Relaxed structures from a DFT study of an O vacancy holding one H in amorphous In-Ga-Zn oxide (In:Ga:Zn = 1:1:4)

They can include metastable forms and reference structures, such as a clean host or a free molecule. Learned potentials proposed many of the starting structures, and made any amorphous part.

A periodic cell (Ga12HIn12O83Zn48, charge +1), relaxed in r2SCAN:
156
Lattice="12.4251 0 0 0 12.4251 0 0 0 12.4251" pbc="T T T"
O 4.408 0.286 0.321
Zn 6 9.402 0.298
Zn 3.584 4.698 0.439
O 9.745 10.152 0.476
Zn 10.821 3.35 0.568
O 2.284 10.694 0.668
O 2.146 3.465 0.755
Ga 10.462 8.49 0.835
Zn 7.632 3.813 0.954
O 12.308 8.314 1.049
Ga 1.109 12.195 1.005
O 11.016 5.293 1.055
In 0.58 6.207 1.093
O 2.728 6.372 1.086
O 4.386 8.526 1.143
O 6.51 2.244 1.242
Zn 7.449 6.937 1.227
O 11.708 12.021 1.312
H 4.972 4.572 1.464
O 8.862 0.352 1.59
O 9.252 7.532 1.833
Zn 8.496 10.822 1.827
O 6.799 10.002 1.99
Zn 3.964 0.668 2.132
O 1.876 0.809 2.24
O 10.683 2.39 2.165
Zn 3.4 9.911 2.226
Ga 10.555 0.582 2.437
Ga 1.995 2.658 2.377
Zn 7.551 1.443 2.588
Zn 10.012 5.903 2.617
O 8.356 4.594 2.651
In 4.066 7.012 2.663
O 6.295 6.794 2.846
Zn 4.773 4 2.988
O 3.752 2.367 3.104
O 0.61 6.522 3.151
Zn 6.771 8.628 3.324
O 3.971 11.494 3.253
Zn 9.549 3.337 3.446
O 9.537 11.031 3.48
O 1.047 3.512 3.63
O 2.956 8.557 3.618
O 0.84 10.604 3.588
In 0.8 8.49 3.768
O 3.598 5.457 3.973
Zn 7.279 5.363 4.101
O 11.216 0.605 4.166
O 8.102 1.876 4.322
Zn 1.557 5.268 4.287
O 11.242 8.851 4.325
Zn 5.416 11.019 4.347
Zn 2.161 11.795 4.327
O 9.799 6.127 4.484
O 5.897 3.929 4.566
In 11.433 10.952 4.644
Zn 12.418 2.31 4.73
O 8.183 8.646 4.814
O 5.46 9.103 4.843
Ga 8.498 10.545 4.892
Zn 3.214 2.14 4.981
O 10.664 3.26 4.973
Ga 9.909 7.854 5.051
O 1.645 1.048 5.183
O 6.998 11.566 5.23
Zn 9.758 1.441 5.275
Zn 6.535 2.255 5.512
Zn 10.925 5.051 5.658
In 3.507 8.841 5.764
In 4.69 5.071 5.913
O 4.806 1.429 6.018
O 0.36 5.751 5.981
O 6.989 5.887 6.042
O 1.371 8.6 6.003
O 3.047 10.929 5.997
O 2.93 3.838 6.137
In 6.552 7.903 6.285
O 9.678 10.582 6.281
O 4.501 7.072 6.456
O 12.336 11.547 6.522
O 10.415 7.76 6.849
O 0.233 2.832 6.866
Zn 0.016 7.538 6.857
O 10.266 1.159 7.049
Zn 1.334 10.323 6.958
Zn 4.11 12.182 7.04
Zn 7.042 11.34 7.149
In 0.901 0.906 7.209
O 7.262 2.824 7.304
Zn 3.897 2.594 7.432
In 1.359 4.567 7.419
Zn 7.897 4.743 7.381
O 9.829 4.846 7.353
O 7.18 9.394 7.545
Zn 10.646 11.766 7.588
Zn 10.96 3.208 7.783
Zn 9.2 9.152 7.81
O 2.891 1.028 7.978
Zn 8.663 1.694 8.001
O 4.696 4.21 8.128
O 3.876 9.098 8.137
O 5.436 11.526 8.327
Zn 3.999 7.122 8.395
O 8.039 12.354 8.528
O 2.467 5.966 8.725
In 10.407 6.393 8.684
O 12.203 4.731 8.785
O 12.174 7.672 8.897
O 1.051 10.38 8.888
Zn 6.146 3.213 8.965
O 0.016 0.572 9.128
O 8.786 7.632 9.135
O 10.16 10.502 9.052
O 9.842 2.55 9.304
O 5.66 7.426 9.335
In 5.788 9.541 9.27
Zn 6.301 0.309 9.542
O 7.365 4.651 9.482
Zn 11.779 9.488 9.469
Zn 2.763 9.712 9.53
Zn 3.521 4.619 9.791
Zn 3.406 1.301 9.869
Zn 1.246 6.954 9.951
Ga 8.755 11.516 10.054
Zn 11.197 1.55 10.233
O 5.327 1.865 10.155
O 2.554 3.01 10.166
Ga 0.964 11.85 10.21
O 7.705 10.028 10.342
O 2.883 11.759 10.284
Zn 8.873 3.814 10.392
O 10.26 5.235 10.499
Ga 12.025 4.626 10.595
In 6.426 6.118 10.727
Ga 8.518 8.438 10.775
O 2.246 8.397 10.95
O 10.078 0.059 11.099
O 7.374 0.208 11.191
O 4.898 10.05 11.224
O 12.319 10.509 11.231
O 4.383 5.641 11.298
O 11.961 2.977 11.422
O 0.715 5.798 11.441
O 10.078 7.844 11.559
Zn 1.463 2.487 11.655
O 1.012 0.571 11.769
O 7.068 7.917 11.916
Ga 3.706 11.28 11.875
Zn 5.914 1.296 12.074
Zn 3.568 7.468 12.053
Zn 8.717 1.14 12.211
O 9.025 3.013 12.172
Zn 9.663 5.999 12.162
Ga 10.96 11.308 12.208
O 7.708 5.453 12.35
Zn 1.062 9.241 12.265

A periodic cell (Ga12HIn12O83Zn48, charge +1), relaxed in HSE06:
156
Lattice="12.4251 0 0 0 12.4251 0 0 0 12.4251" pbc="T T T"
O 4.409 0.274 0.321
Zn 5.995 9.395 0.298
Zn 3.577 4.701 0.44
O 9.768 10.16 0.48
Zn 10.819 3.373 0.566
O 2.284 10.702 0.664
O 2.157 3.452 0.761
Ga 10.457 8.49 0.809
Zn 7.645 3.817 0.95
O 12.294 8.309 1.005
Ga 1.12 12.209 0.98
O 11.02 5.313 1.051
In 0.572 6.239 1.084
O 2.721 6.375 1.084
O 6.54 2.234 1.226
Zn 7.439 6.933 1.214
O 4.374 8.528 1.15
O 11.722 12.041 1.297
H 4.975 4.584 1.478
O 8.885 0.345 1.599
O 9.244 7.54 1.804
Zn 8.52 10.81 1.837
O 6.817 9.99 1.986
Zn 3.95 0.656 2.131
O 1.874 0.811 2.226
O 10.676 2.408 2.162
Zn 3.389 9.91 2.235
Ga 10.578 0.606 2.419
Ga 1.998 2.654 2.376
Zn 7.566 1.429 2.581
Zn 9.991 5.924 2.606
O 8.354 4.603 2.66
In 4.046 7.017 2.659
O 6.275 6.798 2.831
Zn 4.744 4.008 3.013
O 3.746 2.362 3.105
O 0.637 6.557 3.135
Zn 6.771 8.621 3.326
O 3.973 11.491 3.26
Zn 9.543 3.337 3.455
O 9.536 11.006 3.499
O 1.056 3.507 3.628
O 2.961 8.555 3.635
O 0.84 10.592 3.614
In 0.812 8.493 3.817
O 3.592 5.474 3.977
Zn 7.248 5.37 4.091
O 11.207 0.599 4.151
O 8.096 1.884 4.319
Zn 1.544 5.273 4.271
Zn 2.163 11.786 4.345
O 11.257 8.859 4.354
Zn 5.415 11.001 4.354
O 9.833 6.147 4.475
O 5.875 3.945 4.589
In 11.43 10.957 4.635
Zn 12.421 2.32 4.739
O 8.186 8.634 4.817
O 5.46 9.088 4.85
Ga 8.495 10.529 4.901
Zn 3.21 2.14 4.984
O 10.666 3.263 4.977
Ga 9.918 7.862 5.062
O 1.644 1.045 5.191
O 6.998 11.543 5.24
Zn 9.762 1.443 5.265
Zn 6.534 2.274 5.524
Zn 10.916 5.058 5.659
In 3.515 8.837 5.777
In 4.668 5.077 5.919
O 4.801 1.435 6.024
O 0.365 5.748 5.98
O 6.997 5.899 6.039
O 1.386 8.591 6.018
O 3.061 10.916 6.005
O 2.924 3.845 6.148
In 6.554 7.897 6.275
O 9.665 10.569 6.29
O 4.507 7.069 6.457
O 12.338 11.552 6.51
O 0.238 2.829 6.875
Zn 0.019 7.529 6.867
O 10.421 7.755 6.854
O 10.254 1.153 7.042
Zn 1.333 10.326 6.951
Zn 4.106 12.187 7.055
In 0.896 0.909 7.209
Zn 7.049 11.318 7.164
O 7.274 2.828 7.312
Zn 3.889 2.594 7.427
In 1.35 4.57 7.413
Zn 7.9 4.749 7.382
O 9.835 4.859 7.362
O 7.166 9.369 7.545
Zn 10.64 11.76 7.573
Zn 10.961 3.215 7.784
Zn 9.196 9.147 7.816
O 2.879 1.028 7.978
Zn 8.669 1.687 8.011
O 4.697 4.207 8.124
O 3.873 9.09 8.143
O 5.438 11.507 8.329
Zn 4.004 7.118 8.394
O 8.039 12.351 8.537
O 2.466 5.959 8.718
In 10.406 6.399 8.686
O 12.214 4.732 8.787
O 12.167 7.668 8.903
O 1.051 10.382 8.883
Zn 6.148 3.218 8.961
O 0.022 0.575 9.122
O 8.784 7.621 9.128
O 10.158 10.502 9.052
O 9.851 2.553 9.301
In 5.78 9.528 9.267
O 5.649 7.426 9.362
O 7.359 4.652 9.496
Zn 11.782 9.494 9.467
Zn 2.759 9.712 9.533
Zn 6.305 0.285 9.551
Zn 3.519 4.616 9.785
Zn 3.41 1.3 9.866
Zn 1.244 6.942 9.95
O 5.337 1.848 10.139
Ga 8.756 11.511 10.057
Zn 11.201 1.549 10.235
O 2.567 3.006 10.173
Ga 0.967 11.854 10.2
O 7.702 10.023 10.325
O 2.879 11.752 10.288
Zn 8.886 3.821 10.389
O 10.268 5.244 10.492
Ga 12.025 4.63 10.591
In 6.417 6.108 10.73
Ga 8.495 8.429 10.757
O 2.243 8.391 10.947
O 10.078 0.054 11.098
O 7.38 0.196 11.198
O 4.896 10.051 11.221
O 12.324 10.524 11.226
O 4.388 5.634 11.298
O 11.961 2.987 11.419
O 0.71 5.794 11.445
O 10.053 7.855 11.543
Zn 1.461 2.503 11.653
O 1.021 0.578 11.752
O 7.055 7.908 11.901
Ga 3.706 11.276 11.871
Zn 5.913 1.284 12.072
Zn 3.566 7.465 12.053
Zn 8.719 1.135 12.217
O 9.031 3.01 12.167
Zn 9.664 6.011 12.153
Ga 10.968 11.317 12.205
O 7.707 5.455 12.339
Zn 1.063 9.255 12.253

A periodic cell (Ga12In12O84Zn48), relaxed in r2SCAN:
156
Lattice="12.4251 0 0 0 12.4251 0 0 0 12.4251" pbc="T T T"
Zn 3.541 4.656 0.271
Zn 6.069 9.401 0.303
O 4.276 0.4 0.4
Zn 10.754 3.277 0.432
O 9.67 10.257 0.47
O 2.293 10.702 0.674
O 1.862 3.67 0.85
Ga 10.444 8.625 0.822
Zn 7.573 3.873 0.942
O 11.047 5.162 1.05
In 0.719 5.665 1.022
O 2.647 6.375 1.008
Ga 1.117 12.188 1.024
O 4.511 8.385 1.127
O 12.262 8.614 1.179
Zn 7.558 6.943 1.3
O 11.714 11.995 1.313
O 6.417 2.332 1.461
O 4.93 4.873 1.57
O 8.941 0.541 1.713
O 9.447 7.434 1.782
Zn 8.464 10.996 1.872
O 6.875 9.979 1.956
O 11.09 2.419 2.071
O 1.806 0.883 2.233
Zn 3.518 9.786 2.16
Zn 3.876 0.563 2.265
Ga 10.686 0.668 2.436
Ga 1.99 2.712 2.426
In 4.237 6.67 2.469
Zn 10.692 6.235 2.725
Zn 7.71 1.747 2.774
Zn 5.299 3.484 2.785
O 8.241 4.088 2.786
O 6.497 6.787 2.929
O 0.258 6.446 2.977
O 3.74 2.346 3.104
Zn 9.992 3.571 3.174
In 0.594 8.592 3.224
O 2.691 8.43 3.257
Zn 6.671 8.688 3.333
O 3.88 11.358 3.262
O 9.456 10.984 3.543
O 0.72 10.678 3.566
O 1.118 3.608 3.715
Zn 7.411 5.324 4.117
O 11.196 0.625 4.198
Zn 1.427 5.439 4.279
O 3.373 6.032 4.343
O 11.227 8.781 4.323
O 9.7 6.117 4.387
Zn 2.107 11.738 4.365
O 7.963 1.564 4.598
O 5.873 3.899 4.607
In 11.357 10.932 4.683
Zn 0.057 2.341 4.78
O 5.258 8.872 4.764
Zn 4.95 10.846 4.818
O 10.725 3.313 4.89
O 8.096 8.674 4.861
Ga 8.354 10.6 4.932
Zn 3.227 2.168 4.998
Ga 9.793 7.865 5.006
O 1.651 1.057 5.183
Zn 9.743 1.557 5.246
In 3.308 8.081 5.261
O 6.748 11.374 5.357
Zn 6.486 2.224 5.636
Zn 10.802 5.092 5.671
In 4.704 5.058 5.921
O 0.262 5.792 5.925
O 1.464 8.573 6.05
O 3.218 11.014 5.965
O 4.746 1.448 6.106
O 6.999 5.898 6.056
O 2.936 3.848 6.159
In 6.47 7.921 6.319
O 9.636 10.631 6.268
O 0.008 11.462 6.519
O 4.529 7.012 6.641
Zn 12.378 7.641 6.714
O 10.363 7.75 6.786
O 0.252 2.828 6.877
Zn 1.612 10.279 6.947
O 10.284 1.206 7.039
In 0.915 0.876 7.205
Zn 4.102 12.227 7.202
In 1.331 4.634 7.337
O 9.778 4.845 7.348
Zn 6.997 11.385 7.254
O 7.236 2.838 7.401
Zn 7.826 4.769 7.442
Zn 3.86 2.614 7.483
Zn 10.714 11.796 7.516
O 7.159 9.407 7.578
Zn 10.952 3.21 7.762
Zn 9.179 9.157 7.759
Zn 8.661 1.704 7.997
O 2.845 1.087 8.107
O 4.694 4.191 8.176
O 3.931 9.161 8.358
Zn 3.997 7.213 8.515
O 5.45 11.604 8.473
In 10.415 6.413 8.648
O 8.044 12.393 8.632
O 12.157 4.764 8.702
O 2.441 5.984 8.693
O 12.172 7.699 8.818
O 1.122 10.438 8.873
O 10.233 10.499 8.965
O 12.419 0.563 9.113
Zn 6.134 3.209 9.056
O 8.837 7.676 9.124
O 9.821 2.597 9.302
In 5.798 9.565 9.339
O 5.731 7.45 9.399
Zn 11.866 9.515 9.404
O 7.34 4.685 9.53
Zn 3.506 4.657 9.741
Zn 2.776 9.775 9.66
Zn 6.344 0.276 9.772
Zn 1.225 6.986 9.904
Zn 3.455 1.364 9.988
Ga 8.9 11.429 9.962
Zn 11.15 1.534 10.169
Ga 0.981 11.886 10.214
O 5.365 1.89 10.267
Zn 8.854 3.855 10.415
O 7.768 10.053 10.36
O 2.893 11.82 10.355
O 2.712 3.074 10.5
Ga 11.98 4.627 10.504
O 10.237 5.282 10.505
In 6.431 6.141 10.812
Ga 8.566 8.44 10.775
O 2.194 8.396 10.979
O 10.04 0.058 11.079
O 4.354 5.719 11.212
O 12.311 10.531 11.199
O 11.935 2.974 11.312
O 0.679 5.776 11.344
O 4.93 10.118 11.315
O 7.21 0.18 11.487
O 10.167 7.926 11.551
Zn 1.385 2.491 11.734
O 0.96 0.587 11.791
Ga 3.726 11.341 11.94
Zn 3.554 7.466 12.04
O 7.173 7.926 11.957
Zn 8.673 1.084 12.25
O 8.95 2.968 12.171
Zn 9.764 6.072 12.23
Ga 10.967 11.328 12.198
Zn 5.851 1.355 12.268
Zn 1.051 9.251 12.278
O 7.804 5.485 12.378

A periodic cell (Ga12HIn12O83Zn48, net moment 1 μB), relaxed in r2SCAN:
156
Lattice="12.4251 0 0 0 12.4251 0 0 0 12.4251" pbc="T T T"
O 4.415 0.44 0.279
Zn 3.657 4.71 0.286
Zn 6.002 9.424 0.279
O 9.675 10.194 0.427
H 6.26 2.616 0.576
Zn 10.653 3.284 0.551
O 2.293 10.761 0.632
O 1.971 3.69 0.779
Ga 10.525 8.582 0.808
Zn 7.266 3.97 0.939
O 11.099 5.174 1.005
In 0.764 5.676 1.016
O 2.709 6.39 0.997
Ga 1.059 12.215 1.036
O 4.43 8.484 1.066
O 12.333 8.602 1.195
Zn 7.571 6.841 1.302
O 11.646 12.05 1.328
O 5.153 4.889 1.469
O 8.658 0.398 1.676
O 9.467 7.404 1.732
Zn 8.442 10.844 1.764
Zn 4.009 0.671 2.143
Zn 3.401 9.837 2.128
O 6.708 10.123 2.053
O 1.903 0.892 2.164
O 10.611 2.315 2.151
Ga 2.012 2.721 2.359
Ga 10.437 0.522 2.509
In 4.219 6.835 2.475
O 8.122 4.537 2.599
Zn 10.65 6.083 2.695
O 6.418 6.884 2.903
O 0.318 6.435 2.975
O 3.763 2.424 3.058
Zn 4.848 4.024 3.107
Zn 7.36 0.747 3.163
O 3.911 11.437 3.16
Zn 9.391 3.339 3.304
In 0.683 8.533 3.297
Zn 6.793 8.682 3.325
O 2.85 8.438 3.415
O 9.618 11.093 3.374
O 0.849 10.665 3.492
O 1.032 3.595 3.577
O 3.509 5.556 4.003
Zn 5.589 11.059 3.967
Zn 7.352 5.439 4.132
O 11.208 0.629 4.214
Zn 1.494 5.385 4.241
O 11.282 8.857 4.291
Zn 2.189 11.812 4.301
O 8.115 1.948 4.417
O 9.786 6.166 4.397
Zn 12.383 2.367 4.639
O 5.877 4.045 4.72
In 11.53 10.974 4.673
O 10.627 3.346 4.811
O 8.229 8.742 4.761
O 5.441 9.211 4.772
Ga 8.611 10.601 4.83
Zn 3.207 2.19 4.95
Ga 9.909 7.883 5.014
O 1.641 1.091 5.118
O 7.097 11.636 5.068
Zn 9.804 1.584 5.318
In 3.429 8.864 5.482
Zn 6.531 2.361 5.554
Zn 10.858 5.065 5.626
In 4.592 5.189 5.93
O 0.307 5.815 5.899
O 4.796 1.488 5.997
O 7.06 6.045 6.045
O 1.396 8.667 6.019
O 3.032 10.947 5.953
O 2.889 3.871 6.124
O 9.785 10.662 6.21
In 6.508 8.023 6.255
O 4.472 7.211 6.426
O 12.395 11.585 6.548
O 0.189 2.897 6.79
Zn 12.418 7.633 6.757
O 10.388 7.821 6.812
Zn 1.407 10.341 7.012
Zn 7.028 11.436 7.024
Zn 4.084 12.221 6.963
O 10.298 1.26 7.097
In 0.884 0.984 7.162
O 7.268 2.92 7.325
In 1.311 4.645 7.34
O 9.822 4.907 7.333
Zn 3.907 2.646 7.395
Zn 7.874 4.862 7.391
O 7.217 9.511 7.48
Zn 10.681 11.846 7.578
Zn 10.949 3.268 7.813
Zn 9.205 9.223 7.795
O 2.864 1.092 7.938
Zn 8.658 1.786 8.017
O 4.658 4.292 8.083
O 3.903 9.229 8.239
O 5.454 11.61 8.219
Zn 3.983 7.273 8.382
O 8.045 12.414 8.461
O 2.448 6.053 8.639
O 12.182 4.745 8.748
In 10.392 6.458 8.67
O 12.152 7.727 8.844
Zn 6.133 3.345 8.939
O 1.038 10.443 8.927
O 10.158 10.585 9.024
O 0.009 0.661 9.124
O 8.81 7.732 9.148
In 5.805 9.647 9.247
O 9.792 2.652 9.345
O 5.71 7.526 9.286
Zn 6.297 0.403 9.428
O 7.354 4.762 9.459
Zn 11.762 9.532 9.473
Zn 2.759 9.805 9.594
Zn 3.473 4.698 9.709
Zn 3.348 1.377 9.828
Zn 1.219 7.004 9.893
O 5.278 1.935 10
Ga 8.729 11.6 10.019
Zn 11.13 1.583 10.22
Ga 0.932 11.922 10.218
O 2.596 3.086 10.307
O 7.717 10.096 10.327
O 2.862 11.865 10.293
Zn 8.799 3.904 10.478
O 10.229 5.309 10.498
Ga 11.962 4.639 10.556
In 6.448 6.248 10.723
Ga 8.581 8.529 10.806
O 2.194 8.438 10.936
O 10.004 0.127 11.129
O 7.304 0.313 11.123
O 4.369 5.757 11.152
O 4.909 10.165 11.231
O 12.277 10.567 11.231
O 0.712 5.79 11.338
O 11.89 3.006 11.414
O 10.202 7.95 11.514
Zn 1.382 2.53 11.679
O 0.952 0.616 11.797
Zn 5.841 1.48 11.902
Ga 3.719 11.402 11.874
Zn 3.539 7.485 11.98
O 7.173 8.011 11.989
O 8.841 3.044 12.231
Zn 9.752 6.087 12.227
Ga 10.921 11.368 12.204
Zn 8.587 1.168 12.295
O 7.772 5.528 12.257
Zn 1.057 9.289 12.255

A periodic cell (Ga12HIn12O83Zn48, net moment 1 μB), relaxed in HSE06:
156
Lattice="12.4251 0 0 0 12.4251 0 0 0 12.4251" pbc="T T T"
O 4.418 0.442 0.28
Zn 3.626 4.733 0.289
Zn 6.005 9.407 0.279
O 9.693 10.21 0.433
H 6.252 2.653 0.566
Zn 10.684 3.288 0.556
O 2.298 10.773 0.635
O 1.946 3.704 0.793
Ga 10.517 8.592 0.789
Zn 7.385 3.921 0.914
O 11.108 5.18 0.994
In 0.756 5.681 0.999
O 2.672 6.421 0.99
Ga 1.071 12.233 1.015
O 4.426 8.481 1.08
O 12.319 8.626 1.186
Zn 7.561 6.827 1.299
O 11.66 12.071 1.317
O 5.066 4.956 1.516
O 8.688 0.408 1.665
O 9.471 7.398 1.696
Zn 8.452 10.857 1.767
O 6.734 10.107 2.028
Zn 4.01 0.674 2.146
O 1.908 0.909 2.14
Zn 3.409 9.839 2.141
O 10.613 2.326 2.158
Ga 2.007 2.729 2.364
Ga 10.453 0.533 2.503
In 4.198 6.824 2.467
O 8.107 4.511 2.616
Zn 10.672 6.121 2.68
O 6.415 6.897 2.899
O 0.321 6.455 2.95
Zn 7.35 0.806 3.099
O 3.751 2.431 3.062
Zn 4.83 4.03 3.119
O 3.916 11.444 3.171
Zn 9.392 3.333 3.328
In 0.667 8.549 3.265
Zn 6.781 8.695 3.321
O 2.824 8.446 3.417
O 9.613 11.103 3.381
O 0.84 10.659 3.516
O 1.035 3.591 3.59
O 3.483 5.595 4.029
Zn 5.555 11.065 4.046
Zn 7.312 5.451 4.118
O 11.207 0.626 4.209
Zn 1.473 5.396 4.231
O 11.292 8.865 4.294
Zn 2.189 11.793 4.322
O 8.102 1.935 4.419
O 9.815 6.189 4.382
Zn 12.381 2.375 4.655
O 5.845 4.065 4.742
In 11.523 10.977 4.673
O 10.621 3.344 4.834
O 8.232 8.751 4.754
O 5.426 9.192 4.775
Ga 8.602 10.608 4.826
Zn 3.204 2.184 4.953
Ga 9.911 7.898 5.01
O 1.647 1.079 5.128
O 7.084 11.609 5.108
Zn 9.801 1.571 5.309
In 3.417 8.839 5.472
Zn 6.526 2.376 5.561
Zn 10.838 5.079 5.625
In 4.547 5.193 5.932
O 0.305 5.806 5.902
O 4.792 1.485 6.001
O 7.089 6.064 6.037
O 3.057 10.925 5.958
O 2.876 3.867 6.141
O 1.424 8.65 6.068
In 6.507 8.017 6.236
O 9.786 10.661 6.195
O 4.48 7.206 6.429
O 12.406 11.585 6.541
O 0.196 2.882 6.798
Zn 12.42 7.623 6.752
O 10.392 7.821 6.802
Zn 1.417 10.339 7.013
Zn 4.086 12.215 6.986
O 10.282 1.251 7.091
Zn 7.036 11.403 7.056
In 0.89 0.978 7.162
O 7.28 2.924 7.328
In 1.297 4.641 7.333
O 9.826 4.919 7.344
Zn 3.903 2.639 7.39
Zn 7.875 4.87 7.389
O 7.208 9.475 7.484
Zn 10.683 11.838 7.559
Zn 10.947 3.266 7.8
Zn 9.203 9.207 7.789
O 2.86 1.087 7.944
Zn 8.659 1.776 8.024
O 4.654 4.285 8.078
O 5.458 11.586 8.236
O 3.91 9.218 8.273
Zn 3.991 7.268 8.383
O 8.047 12.408 8.477
O 2.446 6.04 8.63
O 12.19 4.732 8.744
In 10.396 6.463 8.667
O 12.143 7.72 8.845
Zn 6.132 3.347 8.927
O 1.044 10.448 8.929
O 10.16 10.575 9.01
O 0.021 0.661 9.117
O 8.816 7.718 9.139
O 9.805 2.649 9.336
O 5.705 7.515 9.322
In 5.799 9.623 9.255
Zn 6.301 0.372 9.449
O 7.345 4.756 9.475
Zn 11.771 9.534 9.469
Zn 2.758 9.806 9.609
Zn 3.472 4.694 9.705
Zn 3.358 1.376 9.831
Zn 1.218 6.994 9.886
O 5.293 1.921 9.985
Ga 8.744 11.578 10.009
Zn 11.139 1.579 10.213
Ga 0.938 11.924 10.211
O 2.622 3.08 10.331
O 7.719 10.086 10.316
O 2.861 11.864 10.306
Zn 8.822 3.912 10.458
Ga 11.96 4.638 10.545
O 10.238 5.321 10.49
In 6.436 6.226 10.736
Ga 8.564 8.511 10.787
O 2.184 8.433 10.938
O 10.012 0.11 11.112
O 7.303 0.304 11.141
O 4.365 5.752 11.156
O 4.909 10.164 11.239
O 12.283 10.579 11.229
O 0.705 5.782 11.33
O 11.894 3.009 11.402
O 10.188 7.967 11.501
Zn 1.383 2.543 11.681
O 0.954 0.623 11.782
Zn 5.842 1.477 11.898
Ga 3.726 11.404 11.878
Zn 3.536 7.492 11.983
O 7.166 7.988 11.968
O 8.88 3.028 12.208
Zn 9.758 6.1 12.219
Ga 10.935 11.374 12.205
Zn 8.611 1.151 12.274
O 7.775 5.519 12.258
Zn 1.06 9.305 12.254

A periodic cell (Ga12HIn12O83Zn48, charge -1), relaxed in r2SCAN:
156
Lattice="12.4251 0 0 0 12.4251 0 0 0 12.4251" pbc="T T T"
H 6.064 3.058 0.101
Zn 5.884 1.43 0.194
Zn 6.007 9.424 0.247
Zn 3.672 4.681 0.302
O 4.172 0.564 0.391
O 9.693 10.197 0.426
Zn 10.659 3.298 0.531
O 2.288 10.764 0.654
O 2.004 3.631 0.823
Ga 10.529 8.591 0.799
Zn 7.261 3.974 0.902
O 11.119 5.177 0.997
In 0.791 5.596 1.036
O 2.702 6.371 1.005
Ga 1.085 12.242 1.012
O 4.424 8.484 1.073
O 12.333 8.628 1.183
Zn 7.564 6.907 1.301
O 11.647 12.069 1.277
O 8.783 0.436 1.595
O 5.086 4.929 1.571
O 9.484 7.386 1.702
Zn 8.458 10.912 1.771
O 6.804 10.046 1.898
O 10.685 2.409 2.169
Zn 3.486 9.882 2.168
O 1.625 0.851 2.346
Ga 10.486 0.613 2.442
Zn 4.734 0.682 2.362
Ga 2.041 2.621 2.403
In 4.219 6.818 2.488
O 8.065 4.487 2.586
Zn 7.177 1.053 2.738
Zn 10.687 6.104 2.685
O 6.424 6.949 2.903
O 0.329 6.438 2.967
O 3.749 2.338 3.132
Zn 4.763 3.98 3.16
O 3.935 11.503 3.192
Zn 9.373 3.349 3.307
In 0.682 8.54 3.262
Zn 6.69 8.806 3.313
O 2.852 8.442 3.401
O 9.507 11.073 3.437
O 0.811 10.639 3.512
O 1.044 3.598 3.561
Zn 2.101 11.985 4.031
Zn 7.274 5.447 4.076
O 3.493 5.569 4.069
O 11.184 0.619 4.168
Zn 1.495 5.372 4.236
O 11.255 8.834 4.243
O 8.079 1.84 4.268
O 9.802 6.164 4.373
Zn 12.358 2.372 4.595
In 11.444 10.95 4.611
O 5.866 4.018 4.731
Zn 5.137 11.147 4.659
O 10.584 3.325 4.83
O 8.171 8.748 4.787
O 5.397 9.168 4.797
Ga 8.457 10.647 4.87
Ga 9.863 7.894 4.975
O 1.615 1.101 5.123
Zn 3.237 2.129 5.055
Zn 9.729 1.529 5.246
O 6.929 11.597 5.282
Zn 6.558 2.286 5.474
In 3.398 8.754 5.481
Zn 10.88 5.065 5.594
O 0.337 5.787 5.905
O 3.231 10.922 5.889
O 4.847 1.394 6.019
In 4.594 5.141 5.983
O 7.08 6.058 5.998
O 1.392 8.676 6.029
O 2.945 3.758 6.234
O 9.713 10.654 6.203
In 6.509 8.023 6.257
O 4.481 7.178 6.453
O 12.403 11.554 6.476
Zn 12.423 7.608 6.733
O 0.158 2.882 6.774
O 10.401 7.802 6.769
Zn 1.48 10.394 6.928
O 10.235 1.218 7.034
In 0.868 0.971 7.128
Zn 4.081 12.169 7.147
O 7.353 2.95 7.208
Zn 7.013 11.454 7.2
In 1.339 4.588 7.343
Zn 7.93 4.864 7.27
O 9.863 4.923 7.317
Zn 4.117 2.543 7.525
O 7.208 9.486 7.535
Zn 10.714 11.831 7.481
Zn 9.213 9.176 7.713
Zn 10.938 3.261 7.774
O 2.803 1.032 7.933
Zn 8.641 1.775 8.004
O 4.74 4.412 8.065
O 3.899 9.199 8.268
Zn 3.996 7.244 8.4
O 5.458 11.578 8.403
O 8.017 0.034 8.614
O 2.457 6.024 8.647
O 12.204 4.72 8.743
In 10.413 6.452 8.67
O 12.184 7.697 8.826
Zn 6.241 3.421 8.86
O 1.092 10.469 8.868
O 10.253 10.521 8.917
O 12.399 0.63 9.094
O 8.846 7.746 9.13
O 5.153 1.93 9.316
O 9.807 2.645 9.313
O 5.707 7.519 9.328
In 5.797 9.626 9.297
O 7.427 4.795 9.442
Zn 11.864 9.508 9.427
Zn 2.78 9.817 9.622
Zn 6.253 0.406 9.689
Zn 3.534 4.675 9.685
Zn 3.326 1.363 9.83
Zn 1.246 6.97 9.901
Ga 8.919 11.456 9.866
Zn 11.143 1.587 10.196
Ga 0.946 11.928 10.188
O 2.636 3.087 10.333
O 2.867 11.861 10.32
O 7.776 10.131 10.365
Zn 8.834 3.904 10.46
Ga 11.988 4.626 10.548
O 10.259 5.31 10.502
In 6.456 6.22 10.734
Ga 8.593 8.515 10.795
O 2.191 8.43 10.94
O 9.969 0.08 11.057
O 4.382 5.733 11.176
O 12.285 10.573 11.186
O 0.742 5.756 11.349
O 4.9 10.221 11.266
O 7.001 0.451 11.421
O 11.905 2.989 11.402
O 10.215 7.95 11.503
Zn 1.413 2.534 11.697
O 0.956 0.627 11.772
O 7.165 7.997 11.93
Ga 3.721 11.47 11.934
Zn 3.528 7.473 12.003
Zn 8.596 1.15 12.19
O 8.863 3.034 12.202
Zn 9.765 6.093 12.233
Ga 10.924 11.36 12.182
O 7.792 5.55 12.281
Zn 1.078 9.311 12.264
